Relaxed structures from a DFT study of As on Ge's site at the 30° Shockley partial in Ge (Fd-3m)

They can include metastable forms and reference structures, such as a clean host or a free molecule. Learned potentials proposed many of the starting structures, and made any amorphous part.

The defect in the dipole's cell (AsGe575, charge -1), relaxed in r2SCAN:
576
Lattice="21.4749 -19.7064 0.976 20.3655 19.7064 -0.8394 0 0 16.0607" pbc="T T T"
Ge 12.515 9.421 -0.334
Ge 28.771 10.253 -0.281
Ge 17.223 6.145 -0.158
Ge 26.49 6.966 -0.196
Ge 26.471 9.415 -0.2
Ge 14.854 10.236 -0.207
Ge 14.885 12.706 -0.186
Ge 21.94 2.861 -0.053
Ge 17.279 3.686 -0.088
Ge 24.241 3.688 -0.086
Ge 24.186 6.142 -0.138
Ge 19.545 6.96 -0.131
Ge 19.527 9.418 -0.143
Ge 21.846 10.235 -0.142
Ge 21.856 12.693 -0.111
Ge 17.224 13.517 -0.117
Ge 24.17 13.515 -0.141
Ge 24.208 15.971 -0.07
Ge 17.289 15.979 -0.033
Ge 19.627 16.809 -0.012
Ge 19.745 -0.417 0.086
Ge 15.199 0.405 0.079
Ge 22.044 0.406 0.06
Ge 12.934 -0.43 0.164
Ge 12.97 -2.9 0.293
Ge 26.887 -2.865 0.252
Ge 29.329 -6.949 0.418
Ge 31.66 -3.597 0.449
Ge 10.747 -6.3 0.461
Ge 31.665 -6.094 0.532
Ge 10.741 -3.894 0.462
Ge 8.412 -7.022 0.585
Ge 6.144 -2.895 0.705
Ge 34.027 -2.852 0.903
Ge 6.201 -0.411 0.878
Ge 3.944 0.428 0.977
Ge 41.296 -0.426 1.111
Ge 39.012 0.422 1.17
Ge 4.229 2.886 1.193
Ge 6.596 3.687 1.272
Ge 34.326 -0.398 1.355
Ge 6.646 6.153 1.364
Ge 34.578 3.761 1.489
Ge 34.579 6.208 1.537
Ge 8.995 6.94 1.58
Ge 11.346 10.267 1.646
Ge 32.253 3.035 1.714
Ge 29.955 7.011 1.667
Ge 29.944 9.451 1.694
Ge 9.598 -0.651 1.798
Ge 11.435 2.809 1.758
Ge 13.753 3.669 1.842
Ge 27.701 3.709 1.848
Ge 13.71 6.135 1.753
Ge 27.662 6.162 1.798
Ge 16.039 6.959 1.834
Ge 16.031 9.424 1.813
Ge 25.313 10.23 1.819
Ge 25.315 12.679 1.845
Ge 18.458 2.863 1.942
Ge 25.412 2.868 1.921
Ge 20.769 3.682 1.944
Ge 20.711 6.138 1.885
Ge 23.023 6.957 1.871
Ge 23.002 9.411 1.861
Ge 18.359 10.238 1.862
Ge 18.379 12.699 1.893
Ge 20.704 13.519 1.908
Ge 30.068 -0.398 2.002
Ge 25.552 0.412 2.009
Ge 20.758 15.977 1.987
Ge 23.079 16.808 1.963
Ge 16.286 -0.419 2.139
Ge 23.251 -0.419 2.055
Ge 11.748 0.384 2.146
Ge 18.585 0.409 2.093
Ge 18.766 -16.814 2.187
Ge 21.088 -15.984 2.165
Ge 21.138 -13.525 2.243
Ge 21.065 -3.691 2.203
Ge 16.42 -2.875 2.226
Ge 23.377 -2.873 2.205
Ge 16.525 -12.69 2.304
Ge 23.465 -12.707 2.259
Ge 16.523 -10.239 2.33
Ge 23.482 -10.245 2.288
Ge 18.835 -9.421 2.289
Ge 25.811 -9.43 2.338
Ge 18.811 -6.965 2.277
Ge 25.802 -6.964 2.316
Ge 14.173 -6.164 2.349
Ge 21.125 -6.147 2.264
Ge 14.128 -3.71 2.297
Ge 28.086 -3.67 2.303
Ge 28.134 -6.14 2.399
Ge 9.582 -3.008 2.437
Ge 30.418 -2.825 2.402
As 32.251 0.647 2.372
Ge 30.492 -10.281 2.508
Ge 11.896 -9.457 2.455
Ge 11.882 -7.018 2.481
Ge 32.845 -6.953 2.575
Ge 7.256 -6.217 2.612
Ge 7.279 -3.778 2.658
Ge 35.194 -6.167 2.787
Ge 7.572 0.376 2.802
Ge 35.249 -3.699 2.887
Ge 37.615 -2.899 2.962
Ge 2.83 -0.427 2.978
Ge 0.546 0.418 3.039
Ge 37.901 -0.441 3.169
Ge 35.651 0.424 3.29
Ge 7.798 2.826 3.26
Ge 35.707 2.903 3.454
Ge 10.174 6.078 3.623
Ge 33.431 7.016 3.566
Ge 10.168 3.582 3.693
Ge 31.082 3.883 3.7
Ge 31.095 6.295 3.685
Ge 12.508 6.937 3.733
Ge 12.516 9.421 3.683
Ge 28.788 10.237 3.733
Ge 26.501 6.973 3.817
Ge 26.477 9.422 3.814
Ge 14.852 10.241 3.81
Ge 14.877 12.714 3.837
Ge 14.949 2.854 3.893
Ge 28.851 2.9 3.856
Ge 17.271 3.679 3.93
Ge 24.249 3.686 3.929
Ge 17.216 6.139 3.859
Ge 24.197 6.141 3.875
Ge 19.539 6.957 3.885
Ge 19.526 9.417 3.871
Ge 21.845 10.236 3.873
Ge 21.862 12.695 3.902
Ge 17.217 13.519 3.905
Ge 24.18 13.516 3.872
Ge 24.228 15.975 3.939
Ge 28.902 0.435 3.992
Ge 21.947 2.862 3.959
Ge 17.276 15.98 3.996
Ge 19.611 16.808 4.011
Ge 19.793 -0.414 4.088
Ge 26.637 -0.419 4.067
Ge 15.072 0.402 4.128
Ge 22.092 0.408 4.062
Ge 22.218 -16.818 4.164
Ge 17.645 -15.974 4.222
Ge 24.556 -15.989 4.186
Ge 17.592 -3.695 4.232
Ge 24.556 -3.696 4.235
Ge 19.894 -2.869 4.201
Ge 12.765 -0.457 4.243
Ge 17.673 -13.518 4.292
Ge 24.617 -13.528 4.269
Ge 19.988 -12.699 4.261
Ge 26.957 -12.717 4.338
Ge 19.993 -10.241 4.292
Ge 15.367 -9.42 4.349
Ge 22.313 -9.426 4.294
Ge 15.345 -6.971 4.343
Ge 22.293 -6.967 4.28
Ge 24.615 -6.154 4.307
Ge 17.65 -6.148 4.287
Ge 12.971 -2.903 4.316
Ge 26.871 -2.866 4.274
Ge 13.068 -10.259 4.429
Ge 26.984 -10.247 4.359
Ge 29.335 -6.951 4.434
Ge 29.323 -9.434 4.487
Ge 10.7 -6.171 4.486
Ge 31.675 -6.101 4.544
Ge 10.683 -3.708 4.495
Ge 31.695 -3.608 4.475
Ge 8.408 -7.022 4.601
Ge 6.186 -2.925 4.71
Ge 6.398 -0.459 4.824
Ge 34.08 -2.873 4.899
Ge 4.096 0.408 4.941
Ge 32.315 0.639 5
Ge 34.464 -0.439 5.248
Ge 41.227 -0.426 5.171
Ge 38.939 0.416 5.245
Ge 4.252 2.877 5.197
Ge 6.611 3.678 5.268
Ge 6.655 6.148 5.369
Ge 34.592 3.791 5.48
Ge 34.594 6.226 5.549
Ge 32.296 3.011 5.601
Ge 9.001 6.938 5.591
Ge 29.951 7.015 5.735
Ge 29.944 9.453 5.735
Ge 11.346 10.268 5.663
Ge 11.403 2.792 5.788
Ge 13.7 6.123 5.773
Ge 27.657 6.164 5.821
Ge 16.028 9.417 5.827
Ge 25.311 10.227 5.835
Ge 30.238 -0.386 5.916
Ge 25.406 2.868 5.946
Ge 13.735 3.652 5.864
Ge 27.693 3.713 5.866
Ge 20.714 6.139 5.897
Ge 16.031 6.951 5.851
Ge 23.025 6.956 5.882
Ge 23.001 9.41 5.875
Ge 18.358 10.233 5.877
Ge 18.383 12.694 5.905
Ge 25.309 12.675 5.867
Ge 20.709 13.517 5.919
Ge 18.463 2.864 5.954
Ge 20.772 3.683 5.957
Ge 20.767 15.976 5.995
Ge 23.09 16.809 5.969
Ge 16.323 -0.421 6.103
Ge 23.224 -0.419 6.102
Ge 18.613 0.41 6.074
Ge 25.515 0.413 6.075
Ge 18.754 -16.817 6.215
Ge 21.078 -15.984 6.189
Ge 21.063 -3.691 6.221
Ge 16.425 -2.876 6.233
Ge 23.372 -2.873 6.224
Ge 21.132 -13.525 6.262
Ge 16.535 -12.677 6.315
Ge 23.458 -12.703 6.278
Ge 16.528 -10.229 6.345
Ge 23.48 -10.242 6.305
Ge 18.839 -9.415 6.306
Ge 18.811 -6.962 6.297
Ge 25.805 -6.963 6.33
Ge 21.124 -6.146 6.282
Ge 14.134 -3.714 6.317
Ge 28.099 -3.667 6.315
Ge 11.577 0.36 6.27
Ge 11.896 -9.461 6.442
Ge 25.81 -9.428 6.355
Ge 11.887 -7.025 6.443
Ge 14.179 -6.167 6.357
Ge 28.137 -6.137 6.41
Ge 30.433 -2.815 6.4
Ge 30.494 -10.282 6.522
Ge 32.84 -6.953 6.597
Ge 7.248 -6.223 6.634
Ge 9.548 -2.997 6.586
Ge 7.255 -3.787 6.706
Ge 35.185 -6.161 6.816
Ge 35.236 -3.692 6.925
Ge 2.897 -0.424 6.934
Ge 7.387 0.413 6.927
Ge 37.592 -2.888 6.989
Ge 0.611 0.418 7.007
Ge 37.739 -0.418 7.236
Ge 9.527 -0.645 7.262
Ge 7.761 2.847 7.293
Ge 35.436 0.456 7.359
Ge 35.657 2.92 7.474
Ge 10.165 6.082 7.643
Ge 33.432 7.019 7.581
Ge 10.149 3.589 7.716
Ge 31.146 3.706 7.695
Ge 31.14 6.168 7.694
Ge 12.516 9.42 7.697
Ge 28.771 10.253 7.748
Ge 12.503 6.938 7.75
Ge 26.49 6.966 7.836
Ge 26.471 9.415 7.83
Ge 14.854 10.235 7.824
Ge 14.885 12.705 7.847
Ge 29.06 0.453 7.945
Ge 14.965 2.854 7.904
Ge 28.86 2.897 7.862
Ge 17.278 3.687 7.942
Ge 24.24 3.688 7.947
Ge 17.223 6.146 7.873
Ge 24.186 6.141 7.892
Ge 19.545 6.96 7.9
Ge 19.527 9.418 7.887
Ge 21.846 10.236 7.889
Ge 21.855 12.694 7.92
Ge 17.223 13.519 7.913
Ge 24.17 13.515 7.89
Ge 21.939 2.861 7.977
Ge 17.289 15.98 7.999
Ge 24.208 15.972 7.96
Ge 19.626 16.81 8.019
Ge 19.745 -0.416 8.116
Ge 26.758 -0.415 8.053
Ge 15.199 0.406 8.11
Ge 22.043 0.406 8.09
Ge 22.233 -16.817 8.172
Ge 17.616 -15.98 8.242
Ge 24.569 -15.991 8.191
Ge 17.584 -3.692 8.25
Ge 24.563 -3.689 8.248
Ge 19.886 -2.871 8.218
Ge 12.934 -0.43 8.195
Ge 17.661 -13.521 8.31
Ge 24.624 -13.529 8.277
Ge 19.98 -12.702 8.28
Ge 26.964 -12.724 8.347
Ge 19.993 -10.243 8.308
Ge 22.314 -9.425 8.31
Ge 22.298 -6.966 8.295
Ge 17.639 -6.147 8.304
Ge 24.62 -6.149 8.321
Ge 12.97 -2.9 8.323
Ge 26.886 -2.867 8.285
Ge 26.986 -10.252 8.372
Ge 13.051 -10.241 8.447
Ge 15.361 -9.425 8.365
Ge 15.334 -6.976 8.362
Ge 29.323 -9.435 8.501
Ge 29.33 -6.95 8.451
Ge 10.747 -6.3 8.491
Ge 10.741 -3.894 8.492
Ge 31.675 -3.598 8.493
Ge 8.412 -7.023 8.614
Ge 31.665 -6.092 8.563
Ge 6.143 -2.896 8.736
Ge 34.043 -2.84 8.928
Ge 6.199 -0.411 8.909
Ge 3.942 0.427 9.007
Ge 41.292 -0.425 9.139
Ge 39.006 0.42 9.2
Ge 4.229 2.885 9.223
Ge 6.596 3.686 9.302
Ge 34.265 -0.389 9.378
Ge 6.646 6.153 9.395
Ge 34.56 3.775 9.523
Ge 34.585 6.213 9.568
Ge 8.995 6.939 9.611
Ge 32.259 2.998 9.743
Ge 29.955 7.013 9.7
Ge 29.944 9.452 9.724
Ge 11.346 10.268 9.677
Ge 9.598 -0.651 9.829
Ge 11.435 2.809 9.788
Ge 13.711 6.135 9.783
Ge 27.664 6.159 9.829
Ge 16.03 9.425 9.845
Ge 25.313 10.23 9.849
Ge 13.754 3.669 9.873
Ge 27.704 3.706 9.882
Ge 20.712 6.138 9.916
Ge 16.039 6.96 9.866
Ge 23.024 6.957 9.902
Ge 23.003 9.411 9.892
Ge 18.359 10.239 9.893
Ge 18.378 12.7 9.923
Ge 25.315 12.679 9.876
Ge 20.703 13.519 9.939
Ge 30.089 -0.396 10.031
Ge 25.547 0.411 10.042
Ge 18.458 2.863 9.973
Ge 25.414 2.867 9.951
Ge 20.769 3.682 9.975
Ge 20.758 15.978 10.017
Ge 23.078 16.808 9.994
Ge 23.248 -0.418 10.086
Ge 18.587 0.409 10.124
Ge 18.764 -16.816 10.219
Ge 21.085 -15.985 10.196
Ge 21.065 -3.69 10.233
Ge 23.376 -2.872 10.235
Ge 16.287 -0.419 10.169
Ge 11.748 0.384 10.177
Ge 21.137 -13.527 10.274
Ge 16.525 -12.683 10.335
Ge 23.463 -12.709 10.29
Ge 23.479 -10.247 10.319
Ge 18.836 -9.418 10.319
Ge 18.812 -6.964 10.307
Ge 25.798 -6.97 10.346
Ge 21.125 -6.146 10.294
Ge 14.128 -3.71 10.327
Ge 28.083 -3.681 10.336
Ge 16.42 -2.875 10.257
Ge 16.525 -10.234 10.361
Ge 25.808 -9.434 10.368
Ge 14.173 -6.163 10.38
Ge 28.126 -6.147 10.429
Ge 30.4 -2.821 10.423
Ge 32.238 0.64 10.372
Ge 30.493 -10.281 10.538
Ge 11.895 -9.456 10.486
Ge 11.882 -7.018 10.511
Ge 9.582 -3.008 10.467
Ge 32.845 -6.953 10.605
Ge 7.257 -6.219 10.643
Ge 7.279 -3.78 10.689
Ge 35.193 -6.165 10.819
Ge 7.572 0.376 10.832
Ge 35.249 -3.699 10.914
Ge 37.614 -2.896 10.992
Ge 2.828 -0.426 11.009
Ge 0.542 0.417 11.068
Ge 37.896 -0.438 11.202
Ge 35.642 0.406 11.295
Ge 7.798 2.826 11.29
Ge 35.699 2.889 11.472
Ge 33.428 7.018 11.594
Ge 10.168 3.582 11.723
Ge 31.094 3.887 11.713
Ge 10.174 6.078 11.654
Ge 31.093 6.293 11.717
Ge 12.516 9.422 11.714
Ge 12.509 6.937 11.764
Ge 26.502 6.973 11.847
Ge 26.478 9.422 11.844
Ge 14.851 10.243 11.842
Ge 28.789 10.235 11.765
Ge 14.95 2.854 11.924
Ge 28.866 2.892 11.882
Ge 17.217 6.139 11.89
Ge 24.198 6.141 11.905
Ge 19.539 6.957 11.916
Ge 19.526 9.417 11.901
Ge 21.845 10.237 11.903
Ge 14.876 12.717 11.868
Ge 21.862 12.695 11.932
Ge 17.216 13.52 11.936
Ge 24.18 13.516 11.902
Ge 28.899 0.424 12.009
Ge 21.948 2.862 11.99
Ge 17.271 3.679 11.961
Ge 24.25 3.685 11.958
Ge 17.274 15.981 12.023
Ge 24.229 15.975 11.97
Ge 19.61 16.809 12.042
Ge 19.796 -0.414 12.12
Ge 26.637 -0.416 12.099
Ge 22.094 0.409 12.095
Ge 22.217 -16.818 12.194
Ge 24.555 -15.989 12.217
Ge 19.895 -2.869 12.231
Ge 15.073 0.402 12.158
Ge 17.634 -15.977 12.25
Ge 17.671 -13.52 12.321
Ge 24.617 -13.528 12.3
Ge 19.986 -12.7 12.292
Ge 19.993 -10.242 12.322
Ge 22.312 -9.426 12.324
Ge 22.292 -6.968 12.31
Ge 24.613 -6.154 12.338
Ge 17.651 -6.148 12.317
Ge 17.593 -3.694 12.263
Ge 24.555 -3.696 12.265
Ge 12.972 -2.903 12.346
Ge 26.868 -2.864 12.302
Ge 12.766 -0.457 12.273
Ge 26.956 -12.717 12.368
Ge 26.984 -10.247 12.389
Ge 15.367 -9.419 12.379
Ge 15.346 -6.97 12.374
Ge 13.068 -10.259 12.46
Ge 29.323 -9.434 12.517
Ge 29.335 -6.95 12.463
Ge 10.7 -6.171 12.517
Ge 10.683 -3.708 12.525
Ge 31.689 -3.602 12.493
Ge 8.409 -7.024 12.633
Ge 31.673 -6.094 12.571
Ge 6.186 -2.925 12.741
Ge 34.077 -2.861 12.919
Ge 6.398 -0.46 12.854
Ge 32.311 0.632 12.935
Ge 4.095 0.408 12.971
Ge 41.227 -0.426 13.204
Ge 4.252 2.877 13.227
Ge 34.449 -0.427 13.269
Ge 38.94 0.417 13.274
Ge 6.611 3.678 13.298
Ge 6.655 6.148 13.399
Ge 34.584 3.785 13.497
Ge 32.295 2.982 13.61
Ge 34.592 6.22 13.573
Ge 9.001 6.939 13.621
Ge 11.345 10.271 13.693
Ge 11.403 2.792 13.818
Ge 13.7 6.123 13.803
Ge 29.952 7.013 13.767
Ge 29.945 9.451 13.77
Ge 30.264 -0.373 13.925
Ge 13.735 3.651 13.894
Ge 27.696 3.712 13.883
Ge 20.714 6.138 13.927
Ge 27.658 6.163 13.851
Ge 16.031 6.951 13.881
Ge 23.026 6.956 13.912
Ge 16.029 9.417 13.857
Ge 23.002 9.41 13.905
Ge 18.359 10.233 13.907
Ge 25.312 10.227 13.865
Ge 18.383 12.694 13.935
Ge 25.309 12.675 13.897
Ge 20.709 13.517 13.95
Ge 18.463 2.864 13.984
Ge 25.409 2.869 13.975
Ge 20.773 3.683 13.987
Ge 20.767 15.976 14.024
Ge 23.09 16.809 13.999
Ge 16.323 -0.421 14.134
Ge 23.228 -0.418 14.137
Ge 18.614 0.41 14.105
Ge 25.52 0.414 14.108
Ge 18.753 -16.817 14.24
Ge 21.077 -15.984 14.218
Ge 21.132 -13.525 14.292
Ge 16.532 -12.679 14.343
Ge 23.458 -12.703 14.308
Ge 23.479 -10.242 14.335
Ge 18.838 -9.416 14.336
Ge 18.811 -6.963 14.328
Ge 21.123 -6.146 14.313
Ge 14.134 -3.714 14.348
Ge 21.063 -3.691 14.252
Ge 28.098 -3.664 14.341
Ge 16.425 -2.876 14.263
Ge 23.372 -2.872 14.254
Ge 11.577 0.36 14.3
Ge 16.527 -10.231 14.375
Ge 25.81 -9.427 14.385
Ge 25.805 -6.962 14.36
Ge 14.179 -6.167 14.388
Ge 28.137 -6.135 14.438
Ge 30.427 -2.802 14.417
Ge 11.896 -9.462 14.473
Ge 11.887 -7.025 14.475
Ge 30.493 -10.281 14.553
Ge 32.838 -6.949 14.623
Ge 9.549 -2.997 14.617
Ge 7.249 -6.223 14.664
Ge 7.256 -3.787 14.737
Ge 35.182 -6.155 14.848
Ge 35.231 -3.68 14.947
Ge 37.591 -2.887 15.019
Ge 2.898 -0.424 14.965
Ge 0.612 0.418 15.038
Ge 7.387 0.413 14.957
Ge 9.527 -0.645 15.292
Ge 37.746 -0.42 15.272
Ge 7.761 2.847 15.324
Ge 35.441 0.462 15.359
Ge 35.66 2.922 15.487
Ge 33.433 7.015 15.606
Ge 10.15 3.589 15.746
Ge 31.146 3.689 15.693
Ge 10.165 6.082 15.673
Ge 31.144 6.16 15.728
Ge 12.503 6.938 15.78
Ge 29.081 0.463 15.946
Ge 14.965 2.854 15.934
Ge 28.855 2.904 15.888
Ge 26.773 -0.414 16.087
Ge 22.233 -16.817 16.202
Ge 24.569 -15.99 16.221
Ge 19.886 -2.871 16.249
Ge 17.619 -15.979 16.27
Ge 17.661 -13.521 16.338
Ge 24.624 -13.529 16.307
Ge 19.98 -12.702 16.309
Ge 19.993 -10.243 16.338
Ge 22.314 -9.425 16.341
Ge 22.299 -6.965 16.325
Ge 17.639 -6.148 16.335
Ge 17.584 -3.693 16.28
Ge 24.563 -3.688 16.278
Ge 26.964 -12.723 16.377
Ge 26.986 -10.251 16.402
Ge 15.361 -9.427 16.395
Ge 15.334 -6.977 16.392
Ge 24.622 -6.148 16.351
Ge 13.051 -10.244 16.477
Ge 29.323 -9.433 16.532
